Relaxed point defects in HgCd2S3 (Cc)

Each is one defect in a periodic cell, named by the atoms that it adds and removes. Nearby atoms may have rearranged, and its site needn't be the most stable one. Unless it was free, the lattice is the bulk crystal's, which may come from another functional.

Tl in place of one Cd atom (Cd15Hg8S24Tl, charge +1), relaxed in r2SCAN+rVV10:
48
Lattice="5.9931 -6.2182 -6.7756 5.9931 6.2182 -6.7756 8.3714 -6.2182 6.7745" pbc="T T T"
Hg 10.672 -1.043 -10.178
S 9.587 -3.158 -9.309
S 13.173 -1.063 -9.332
S 9.585 1.057 -9.309
Cd 9.602 -3.092 -6.781
Cd 13.182 -1.024 -6.766
Hg 13.191 -5.174 -6.739
Hg 9.563 1.035 -6.738
S 8.382 -5.182 -5.943
S 15.607 -5.182 -5.934
S 11.98 -3.085 -5.943
S 8.375 -1.062 -5.942
S 11.995 1.034 -5.937
S 8.381 3.136 -5.935
Cd 15.573 -9.317 -3.394
Hg 11.99 -7.315 -3.405
Tl 8.393 -5.198 -3.387
Cd 15.57 -5.188 -3.406
Cd 4.758 -3.111 -3.4
Cd 11.977 -3.089 -3.414
Hg 8.399 -0.975 -3.391
Cd 4.797 1.02 -3.419
Cd 11.992 1.023 -3.403
Cd 8.412 3.079 -3.413
S 14.388 -7.249 -2.554
S 14.351 -3.15 -2.552
S 10.779 -9.365 -2.542
S 10.796 -5.181 -2.533
S 7.186 -3.11 -2.545
S 3.613 -1.032 -2.546
S 10.801 -1.037 -2.547
S 7.175 1.063 -2.54
Hg 14.255 -11.387 -0.014
Cd 10.781 -9.334 -0.01
Cd 14.363 -7.243 -0.028
Cd 7.187 -3.12 0.027
Cd 14.375 -3.12 -0.024
Cd 3.6 -1.051 -0.022
Cd 10.782 -1.024 -0.018
Hg 10.752 -5.181 0.114
S 9.573 -7.288 0.836
S 13.191 -5.18 0.827
S 9.575 -3.069 0.844
S 13.175 -1.071 0.83
S 5.985 -1.048 0.815
S 13.165 -9.284 0.851
Hg 9.549 -7.279 3.412
S 8.392 -5.165 4.217

Tl in place of one Cd atom (Cd15Hg8S24Tl, charge -1), loosely relaxed in r2SCAN+rVV10:
48
Lattice="5.9931 -6.2182 -6.7756 5.9931 6.2182 -6.7756 8.3714 -6.2182 6.7745" pbc="T T T"
Hg 10.691 -0.896 -10.106
S 13.143 -1.022 -9.296
S 9.699 -3.112 -9.22
S 9.446 1.061 -9.219
Cd 16.603 -3.094 -6.915
Cd 13.118 -1.016 -6.773
Hg 13.094 -5.209 -6.719
Cd 9.546 -3.111 -6.701
Hg 9.506 1.005 -6.696
S 15.545 -5.183 -5.977
S 8.334 -5.166 -5.855
S 11.95 -3.084 -5.883
S 11.946 1.041 -5.902
S 8.319 3.14 -5.944
S 8.314 -1.08 -5.829
Tl 5.201 -3.173 -3.574
Cd 15.53 -5.135 -3.458
Cd 11.926 -3.105 -3.352
Cd 4.741 0.981 -3.376
Cd 12.013 1.072 -3.375
Cd 8.214 3.106 -3.438
Hg 12.031 -7.399 -3.306
Cd 8.494 -5.265 -3.337
Hg 8.388 -1.03 -3.26
Cd 15.689 -9.34 -3.226
S 10.615 -9.385 -2.673
S 14.442 -7.237 -2.604
S 10.901 -5.258 -2.532
S 14.325 -3.111 -2.546
S 3.565 -1.039 -2.488
S 10.872 -0.988 -2.504
S 7.132 1.032 -2.513
S 7.785 -3.179 -2.178
Cd 14.358 -7.195 -0.07
Hg 14.301 -11.394 -0.013
Hg 10.716 -5.136 0.006
Cd 14.314 -3.118 -0.021
Cd 3.526 -1.002 0.009
Cd 10.78 -1.042 0.007
Cd 7.251 -3.106 0.235
S 13.035 -9.269 0.334
S 9.521 -7.249 0.805
S 13.16 -5.179 0.869
S 5.916 -1.067 0.878
S 13.166 -1.048 0.879
S 9.671 -3.07 1.025
Hg 9.602 -7.282 3.38
S 8.404 -5.179 4.178

Tl in place of one Cd atom (Cd31Hg16S48Tl, atomic moments summing to 0.7 μB), relaxed in r2SCAN+rVV10:
96
Lattice="14.3645 0 -0.0011 -2.402 12.4365 6.7753 -2.402 -12.4365 6.7753" pbc="T T T"
S 2.395 1.039 0.674
S 13.146 -1.054 0.828
S 5.971 -1.057 0.85
S 9.584 1.038 0.853
Cd -1.198 -5.201 3.376
Cd 5.978 -5.199 3.382
Cd 2.402 -3.149 3.382
Cd 9.581 -3.138 3.382
Hg 6.021 -1.079 3.41
Hg 13.112 -1.053 3.38
Tl 2.412 1.025 3.374
Cd 9.572 1.029 3.381
Cd 6.027 3.14 3.388
Cd 13.126 3.129 3.376
Hg 2.397 5.206 3.389
Hg 9.57 5.206 3.395
S 4.797 -7.26 4.249
S 11.982 -7.268 4.236
S 1.178 -5.189 4.236
S 8.359 -5.183 4.228
S 11.95 -3.162 4.241
S 4.777 -3.141 4.246
S 8.433 -1.057 4.245
S 11.961 1.052 4.223
S 8.403 3.103 4.243
S 4.801 5.182 4.243
S 11.971 5.209 4.238
S 1.18 7.286 4.234
S 8.359 7.285 4.228
S 1.129 -1.17 4.289
S 4.949 1.048 4.301
S 1.111 3.209 4.294
Hg 11.902 -11.393 6.744
Cd 1.209 -9.304 6.736
Cd 1.202 11.38 6.735
Hg 4.763 -11.4 6.798
Cd 8.36 -9.326 6.774
Cd 11.962 -7.25 6.762
Cd 4.775 -7.245 6.773
Hg 1.184 -5.18 6.786
Hg 8.368 -5.176 6.787
Cd -2.395 -3.12 6.766
Cd 4.786 -3.112 6.778
Cd 1.177 -1.051 6.805
Cd 8.383 -1.033 6.771
Hg -2.405 1.04 6.785
Cd 1.179 3.125 6.815
Cd 8.385 3.109 6.772
Cd 4.779 5.186 6.772
Cd 11.964 5.199 6.76
Hg 1.184 7.264 6.781
Hg 8.364 7.257 6.787
Cd -2.397 9.326 6.77
Cd 4.778 9.321 6.781
Cd 8.354 11.402 6.766
Hg 4.787 1.041 6.858
S 3.57 -9.302 7.636
S 10.745 -9.301 7.625
S -0.018 -7.274 7.614
S 7.159 -7.264 7.613
S 3.595 -5.177 7.632
S 10.779 -5.185 7.624
S -0.026 -3.111 7.645
S 7.167 -3.083 7.629
S 3.571 -1.057 7.625
S 10.771 -1.057 7.607
S 0.01 1.036 7.625
S 7.218 1.038 7.641
S 3.569 3.136 7.643
S 10.769 3.138 7.619
S -0.025 5.192 7.626
S 7.165 5.162 7.613
S 3.594 7.252 7.632
S 10.777 7.262 7.626
S 7.159 9.345 7.63
S -0.019 9.354 7.633
Cd -3.593 3.111 10.15
Cd -3.596 -5.179 10.15
Cd 3.577 -5.184 10.157
Cd 0 -3.117 10.164
Cd 7.178 -3.102 10.159
Hg -3.603 -1.045 10.169
Hg 3.566 -1.045 10.188
Cd -0.012 1.023 10.153
Cd 7.161 1.028 10.162
Cd 3.577 3.109 10.175
Hg -0.012 5.182 10.176
Hg 7.167 5.17 10.174
S 2.374 -3.135 11.029
S 9.556 -3.126 11.016
S -1.187 -1.049 10.989
S 5.983 -1.04 11.016
S 2.369 1.049 11.012
S 9.553 1.051 10.966
S -1.209 3.086 10.988
S 5.96 3.083 11.021

Li in place of one Cd atom (Cd15Hg8LiS24, charge +1), relaxed in r2SCAN+rVV10:
48
Lattice="5.9931 -6.2182 -6.7756 5.9931 6.2182 -6.7756 8.3714 -6.2182 6.7745" pbc="T T T"
Cd 14.339 -3.058 -10.178
Hg 10.75 -1.07 -9.909
S 13.181 -0.992 -9.387
S 9.486 -3.185 -9.252
S 9.508 1.059 -9.321
Cd 13.237 -0.873 -6.908
Hg 13.254 -5.147 -6.828
Cd 6.047 -1.051 -6.788
Hg 9.508 1.046 -6.753
Cd 6.029 3.161 -6.782
Cd 9.776 -3.04 -6.743
S 12.19 -2.991 -6.056
S 15.67 -5.183 -5.964
S 8.415 -1.087 -5.931
S 11.95 1.042 -5.92
S 8.407 3.186 -5.942
S 9.22 -5.169 -5.343
Hg 11.905 -7.348 -3.568
S 10.367 -5.182 -3.57
Cd 11.896 -3.069 -3.569
Cd 15.527 -5.2 -3.449
Cd 11.906 1.024 -3.407
Cd 15.46 -9.236 -3.308
Li 7.963 -5.179 -3.34
Cd 4.723 -3.064 -3.272
Hg 8.308 -1.133 -3.341
Cd 4.821 1.034 -3.303
S 7.118 -3.187 -2.594
S 7.225 1.049 -2.605
S 10.743 -9.329 -2.534
S 14.244 -7.181 -2.531
S 14.208 -3.231 -2.526
S 10.767 -1.068 -2.547
S 3.511 -0.976 -2.475
Hg 13.768 -11.408 -0.086
Cd 7.238 -3.252 -0.115
Cd 10.769 -9.272 -0.004
Cd 3.791 -1.08 0.038
Cd 10.787 -1.084 -0.02
Hg 10.858 -5.192 0.655
S 6.211 -1.109 0.698
S 13.148 -9.238 0.927
S 9.56 -7.262 0.915
S 13.304 -5.171 0.902
S 9.571 -3.099 0.901
S 13.145 -1.104 0.96
Hg 9.438 -7.377 3.538
S 8.333 -5.163 4.249

Li in place of one Cd atom (Cd31Hg16LiS48, charge -1), relaxed in r2SCAN+rVV10:
96
Lattice="14.3645 0 -0.0011 -2.402 12.4365 6.7753 -2.402 -12.4365 6.7753" pbc="T T T"
S 5.986 -1.063 0.838
S 13.158 -1.036 0.841
S 9.587 1.042 0.854
S 2.454 1.041 0.976
Cd 5.98 -5.176 3.38
Cd 13.157 -5.171 3.394
Cd 2.385 -3.058 3.409
Cd 9.575 -3.095 3.384
Hg -1.071 -1.046 3.422
Hg 5.927 -0.95 3.419
Li 2.366 1.033 3.383
Cd 9.564 1.022 3.388
Cd -1.157 3.096 3.399
Cd 5.957 3.09 3.396
Hg 2.33 5.055 3.438
Hg 9.577 5.163 3.389
S 4.808 -7.251 4.239
S 11.986 -7.253 4.244
S 1.191 -5.156 4.22
S 8.373 -5.166 4.218
S 4.79 -3.123 4.235
S 11.957 -3.108 4.235
S 1.292 -0.951 4.221
S 8.368 -1.041 4.24
S 11.954 1.03 4.204
S 4.656 1.078 4.156
S 1.211 2.969 4.222
S 8.355 3.085 4.241
S 4.789 5.189 4.236
S 11.987 5.172 4.24
S 1.201 7.249 4.208
S 8.365 7.262 4.217
Cd 1.197 -1.028 6.723
Hg 4.786 1.055 6.659
Cd 1.198 3.1 6.726
Hg -2.275 -11.402 6.841
Hg 4.765 -11.4 6.787
Cd 1.173 -9.362 6.799
Cd 8.386 -9.333 6.775
Cd -2.403 -7.263 6.784
Cd 4.78 -7.243 6.769
Hg 1.181 -5.186 6.784
Hg 8.376 -5.17 6.777
Cd -2.395 -3.106 6.768
Cd 4.78 -3.1 6.764
Cd 8.363 -1.024 6.771
Hg -2.384 1.038 6.753
Cd 8.371 3.1 6.776
Cd -2.402 5.181 6.776
Cd 4.768 5.178 6.764
Hg 1.183 7.276 6.765
Hg 8.376 7.261 6.774
Cd -2.403 9.342 6.78
Cd 4.789 9.322 6.769
Cd 1.171 11.445 6.799
Cd 8.376 11.413 6.782
S 3.583 -9.295 7.626
S 10.759 -9.321 7.628
S -0.012 -7.265 7.626
S 7.173 -7.265 7.605
S 3.604 -5.172 7.627
S 10.785 -5.178 7.63
S -0.011 -3.078 7.627
S 7.164 -3.088 7.632
S 3.587 -1.032 7.604
S 10.753 -1.048 7.613
S 0.012 1.034 7.64
S 7.173 1.039 7.635
S 3.576 3.123 7.632
S 10.754 3.123 7.633
S -0.006 5.165 7.605
S 7.164 5.171 7.606
S 3.602 7.255 7.626
S 10.785 7.256 7.632
S -0.016 9.349 7.636
S 7.17 9.347 7.627
Hg 3.588 -1.034 10.146
Cd -3.6 -5.187 10.168
Cd 3.567 -5.189 10.157
Cd -0.004 -3.115 10.159
Cd 7.173 -3.112 10.163
Hg -3.604 -1.021 10.174
Cd -0.019 1.029 10.166
Cd 7.163 1.03 10.166
Cd -3.6 3.1 10.169
Cd 3.582 3.111 10.154
Hg -0.011 5.184 10.163
Hg 7.175 5.177 10.163
S 2.382 -3.122 11.013
S 9.556 -3.13 11.017
S -1.19 -1.047 11.031
S 5.991 -1.044 11.026
S 2.378 1.05 11
S 9.545 1.053 11.026
S -1.215 3.094 11.029
S 5.962 3.093 11.018

K in place of one Cd atom (Cd15Hg8KS24, charge +1), loosely relaxed in r2SCAN+rVV10:
48
Lattice="5.9931 -6.2182 -6.7756 5.9931 6.2182 -6.7756 8.3714 -6.2182 6.7745" pbc="T T T"
Hg 11.346 -1.114 -10.562
Cd 14.468 -3.273 -9.835
S 9.659 -2.823 -9.356
S 13.318 -1.056 -9.181
S 9.465 2.12 -9.141
Cd 16.832 -3.184 -6.786
Cd 9.576 -3.112 -6.826
Hg 9.344 1.089 -6.753
Hg 13.065 -5.246 -6.633
Cd 13.089 -1.014 -6.637
S 8.473 -5.264 -6.037
S 11.858 1.051 -5.978
S 15.535 -5.163 -5.908
S 11.922 -3.121 -5.909
S 8.348 -1.073 -5.946
S 8.112 3.022 -5.559
K 5.273 -1.464 -3.659
Cd 5.213 1.784 -3.602
Cd 8.467 -5.249 -3.495
Hg 15.132 -1.263 -3.452
Cd 12.085 1.093 -3.474
Hg 12.118 -7.282 -3.421
Cd 15.665 -5.069 -3.385
Cd 11.696 -3.203 -3.394
Hg 8.624 -1.305 -3.36
S 14.56 -7.232 -2.68
S 7.297 -3.268 -2.591
S 10.889 -9.351 -2.534
S 10.783 -5.345 -2.506
S 14.051 -3.324 -2.543
S 10.941 -0.959 -2.52
S 7.204 0.842 -2.455
S 2.941 -2.107 -2.08
Cd 14.365 -7.366 -0.201
Hg 14.437 -11.277 -0.093
Cd 7.207 -3.231 -0.109
Cd 14.287 -3.173 -0.068
Cd 10.656 -1.003 -0.005
Hg 10.699 -5.261 0.065
Cd 3.508 -1.3 0.303
S 13.13 -0.991 0.661
S 13.189 -9.351 0.767
S 9.542 -7.374 0.828
S 9.587 -3.123 0.782
S 5.968 -1.2 0.801
S 13.169 -5.303 0.864
Cd 9.684 -3.133 3.282
S 8.507 -5.197 4.118

K in place of one Cd atom (Cd15Hg8KS24, charge +3), loosely relaxed in r2SCAN+rVV10:
48
Lattice="5.9931 -6.2182 -6.7756 5.9931 6.2182 -6.7756 8.3714 -6.2182 6.7745" pbc="T T T"
K 9.733 2.152 -10.685
Cd 14.218 -2.967 -10.156
Hg 10.79 -1.378 -10.198
S 9.591 -3.37 -9.393
S 13.122 -0.836 -9.338
S 9.135 0.259 -8.544
Cd 9.716 -3.067 -6.909
Cd 16.106 -3.117 -6.931
Hg 6.394 -5.179 -6.822
Cd 13.225 -0.963 -6.836
Cd 6.126 -0.831 -6.838
Hg 13.172 -5.133 -6.673
S 8.699 -0.697 -6.729
Hg 9.913 1.815 -6.276
S 8.761 -5.2 -6.033
S 19.188 -7.008 -5.887
S 12.043 -2.995 -5.948
S 8.184 3.41 -5.912
S 15.608 -5.21 -5.675
S 5.928 -2.936 -5.456
Cd 8.359 -5.096 -3.571
S 6.866 -2.967 -3.586
Cd 11.996 -3.107 -3.433
Cd 4.794 0.766 -3.423
Hg 11.615 -7.148 -3.339
Hg 8.333 -0.958 -3.156
Cd 11.913 0.982 -3.244
Cd 15.165 -5.445 -3.096
S 3.736 -1.35 -2.696
S 10.638 -9.38 -2.563
S 14.359 -3.13 -2.555
S 14.045 -7.566 -2.481
S 10.641 -5.027 -2.504
S 10.719 -1.097 -2.514
S 7.154 1.121 -2.509
Cd 3.715 -1.06 -0.257
Cd 14.15 -2.965 -0.056
Hg 10.85 -5.331 0.025
Cd 10.807 -0.946 0.029
Cd 7.394 -2.99 0.636
S 13.236 -5.124 0.843
S 9.8 -3.102 0.866
S 5.996 -1.015 0.867
S 9.547 -7.234 0.971
S 6.151 -5.122 0.957
Cd 9.596 -3.15 3.407
Hg 9.712 -7.198 3.653
S 8.324 -5.185 4.266

K in place of one Cd atom (Cd15Hg8KS24, charge +2, atomic moments summing to 0.7 μB), relaxed in r2SCAN+rVV10:
48
Lattice="5.9931 -6.2182 -6.7756 5.9931 6.2182 -6.7756 8.3714 -6.2182 6.7745" pbc="T T T"
Hg 11.359 -1.096 -10.586
Cd 14.457 -3.237 -9.851
S 9.66 -2.77 -9.363
S 13.334 -1.02 -9.216
S 9.33 2.035 -9.016
Hg 6.077 -5.034 -6.83
Cd 9.592 -3.11 -6.844
Hg 13.045 -5.222 -6.7
Cd 13.108 -1.048 -6.688
Hg 9.491 1.051 -6.326
S 8.494 -5.266 -6.06
S 15.531 -5.153 -5.994
S 11.93 -3.116 -5.918
S 8.326 -1.112 -5.934
S 11.969 1.054 -5.946
S 8.118 3.045 -5.607
K 5.215 -1.388 -3.628
Hg 15.047 -1.202 -3.563
Cd 5.201 1.838 -3.612
Cd 8.488 -5.206 -3.516
Cd 15.542 -5.098 -3.513
Hg 12.111 -7.297 -3.427
Cd 11.717 -3.186 -3.405
Cd 12.124 1.087 -3.421
Hg 8.592 -1.336 -3.325
S 14.543 -7.239 -2.666
S 10.883 -9.354 -2.562
S 7.204 -3.283 -2.626
S 14.095 -3.27 -2.561
S 10.802 -5.327 -2.536
S 10.919 -0.96 -2.541
S 7.204 0.865 -2.505
S 2.911 -2.254 -2.059
Cd 14.35 -7.365 -0.186
Cd 7.247 -3.201 -0.147
Cd 14.232 -3.191 -0.067
Cd 10.871 -9.395 -0.041
Hg 10.705 -5.228 0.016
Cd 10.676 -1.006 -0.021
Cd 3.568 -1.28 0.347
S 13.146 -0.982 0.639
S 13.188 -9.347 0.827
S 9.567 -7.362 0.776
S 9.6 -3.114 0.774
S 6.009 -1.189 0.784
S 13.158 -5.304 0.871
Cd 9.698 -3.115 3.271
S 8.545 -5.179 4.15

K in place of one Cd atom (Cd15Hg8KS24, atomic moments summing to 0.6 μB), loosely relaxed in r2SCAN+rVV10:
48
Lattice="5.9931 -6.2182 -6.7756 5.9931 6.2182 -6.7756 8.3714 -6.2182 6.7745" pbc="T T T"
Hg 10.737 -0.411 -10.064
Cd 14.414 -3.181 -9.935
S 9.59 -2.782 -9.304
S 13.129 -1.087 -9.3
S 9.484 1.578 -9.174
Hg 5.983 -5.197 -6.761
Cd 16.831 -3.168 -6.784
Cd 9.531 -3.15 -6.783
Cd 13.159 -1.033 -6.772
Hg 13.058 -5.218 -6.682
Hg 9.397 0.946 -6.653
S 8.462 -5.317 -6.038
S 15.538 -5.187 -5.958
S 11.917 1.014 -5.977
S 11.917 -3.091 -5.929
S 8.278 -1.147 -5.843
S 8.202 2.99 -5.681
K 5.47 -1.28 -3.84
Cd 5.21 1.977 -3.64
Hg 11.979 -7.3 -3.468
Cd 8.393 -5.323 -3.494
Cd 12.122 1.077 -3.477
Cd 15.585 -5.119 -3.428
Cd 11.802 -3.197 -3.405
Hg 8.671 -1.358 -3.172
S 14.446 -7.275 -2.739
S 7.225 -3.295 -2.607
S 10.839 -9.389 -2.549
S 10.741 -5.297 -2.541
S 14.151 -3.245 -2.538
S 10.986 -0.974 -2.475
S 7.193 0.913 -2.498
S 3.235 -2.162 -2.273
Cd 14.353 -7.36 -0.269
Cd 7.203 -3.216 -0.116
Cd 14.313 -3.127 -0.06
Hg 10.701 -5.266 0.042
Cd 3.507 -1.304 0.076
Cd 10.827 -1.01 0.074
S 13.195 -9.361 0.744
S 13.174 -5.262 0.847
S 9.593 -3.112 0.774
S 5.951 -1.177 0.757
S 9.552 -7.366 0.852
S 13.196 -1.066 0.946
Cd 9.648 -3.178 3.298
Hg 9.533 -7.413 3.441
S 8.504 -5.238 4.178
